Relaxed surfaces of NiGaAl (F-43m)

Miller indices refer to the conventional cell with roughly a = 5.7 Å. A slab's termination, or an adsorbate's site, needn't be the most stable one. Unless it was free, the lattice is the bulk crystal's, which may come from another functional.

A (111) slab (5 Al, 5 Ga and 5 Ni atoms), relaxed in PBEsol with the first 5 atoms held:
15
Lattice="3.9682 0 0 -1.9841 3.4365 0 0 0 28.56" pbc="T T F"
Al 1.984 1.146 11.85
Ga 0 2.291 13.47
Ni 1.984 1.146 14.28
Al 0 0 15.09
Ga 1.984 1.146 16.71
Ga 1.984 1.146 7.232
Ni 0 0 7.835
Al 0 2.291 8.621
Ga 0 0 10.253
Ni 0 2.291 11.03
Ni 0 0 17.531
Al 0 2.291 18.296
Ga 0 0 19.958
Ni 0 2.291 20.703
Al 1.984 1.146 21.303

A (110) slab (8 Al, 8 Ga and 8 Ni atoms), relaxed in PBEsol:
24
Lattice="3.9682 0 0 0 5.6119 0 0 0 27.8686" pbc="T T F"
Ni 0 0.035 7.014
Ga 1.984 1.385 7.015
Al 1.984 4.278 7.086
Ni 1.984 2.797 8.949
Al 0 1.392 8.994
Ga 0 4.216 8.971
Ga 1.984 1.394 10.95
Al 1.984 4.196 10.948
Ni 0 5.596 10.971
Al 0 1.392 12.945
Ni 1.984 2.795 12.934
Ga 0 4.196 12.949
Ga 1.984 1.39 14.92
Al 1.984 4.198 14.923
Ni 0 5.601 14.934
Al 0 1.39 16.92
Ni 1.984 2.79 16.898
Ga 0 4.2 16.919
Ga 1.984 1.41 18.897
Al 1.984 4.197 18.875
Ni 0 5.603 18.919
Al 0 1.472 20.783
Ni 1.984 2.841 20.855
Ga 0 4.191 20.854

A (331) slab (10 Al, 10 Ga and 10 Ni atoms), relaxed in PBEsol with the first 12 atoms held:
30
Lattice="3.9682 0 0 1.9841 8.6485 0 0 0 26.2108" pbc="T T F"
Ga 1.984 2.276 10.852
Ni 3.968 0.91 11.174
Al 3.968 8.193 11.496
Ga 3.968 5.462 12.14
Ni 1.984 4.097 12.462
Al 3.968 2.731 12.784
Ga 0 0 13.427
Ni 3.968 7.283 13.749
Al 1.984 5.917 14.071
Ga 1.984 3.186 14.715
Ni 3.968 1.821 15.037
Al 1.984 0.455 15.358
Ga 1.984 1.229 7.185
Ni 1.984 8.601 7.34
Al 3.968 7.234 7.664
Ga 3.968 4.502 8.354
Ni 1.984 3.17 8.581
Al 3.968 1.814 8.929
Ga 1.984 7.741 9.571
Ni 3.968 6.365 9.875
Al 1.984 4.995 10.22
Ga 3.968 6.384 15.999
Ni 1.984 5.011 16.341
Al 3.968 3.643 16.629
Ga 3.968 0.932 17.302
Ni 3.968 8.22 17.604
Al 1.984 6.889 17.841
Ga 1.984 4.179 18.591
Ni 3.968 2.842 18.867
Al 1.984 1.527 18.969

A (211) slab (20 Al, 20 Ga and 20 Ni atoms), relaxed in PBEsol with the first 24 atoms held:
60
Lattice="7.9364 0 0 3.9682 9.72 0 0 0 24.2896" pbc="T T F"
Al 3.968 4.05 10.427
Al 7.936 4.05 10.427
Ni 3.968 6.48 10.427
Ni 7.936 6.48 10.427
Ga 3.968 8.91 10.427
Ga 7.936 8.91 10.427
Ni 1.984 0 11.572
Ni 5.952 0 11.572
Ga 1.984 2.43 11.572
Ga 5.952 2.43 11.572
Al 5.952 7.29 11.572
Al 9.92 7.29 11.572
Al 3.968 0.81 12.718
Al 7.936 0.81 12.718
Ni 3.968 3.24 12.718
Ni 7.936 3.24 12.718
Ga 3.968 5.67 12.718
Ga 7.936 5.67 12.718
Al 1.984 4.05 13.863
Al 5.952 4.05 13.863
Ni 5.952 6.48 13.863
Ni 9.92 6.48 13.863
Ga 5.952 8.91 13.863
Ga 9.92 8.91 13.863
Ni 5.952 6.092 7.22
Ni 9.92 6.092 7.22
Ga 5.952 8.63 7.264
Ga 9.92 8.63 7.264
Al 3.968 4.643 7.656
Al 7.936 4.643 7.656
Al 3.968 7.216 8.066
Al 7.936 7.216 8.066
Ni 3.968 9.593 8.131
Ni 7.936 9.593 8.131
Ga 3.968 2.183 8.204
Ga 7.936 2.183 8.204
Ni 1.984 3.384 8.903
Ni 5.952 3.384 8.903
Al 1.984 0.821 9.273
Al 5.952 0.821 9.273
Ga 5.952 5.682 9.487
Ga 9.92 5.682 9.487
Al 3.968 7.313 14.774
Al 7.936 7.313 14.774
Ga 3.968 2.502 15.038
Ga 7.936 2.502 15.038
Ni 3.968 9.624 15.356
Ni 7.936 9.624 15.356
Al 1.984 1.134 15.976
Al 5.952 1.134 15.976
Ni 1.984 3.466 16.162
Ni 5.952 3.466 16.162
Ga 5.952 5.859 16.252
Ga 9.92 5.859 16.252
Ga 5.952 8.418 16.7
Ga 9.92 8.418 16.7
Al 3.968 4.446 17.004
Al 7.936 4.446 17.004
Ni 3.968 7.012 17.03
Ni 7.936 7.012 17.03
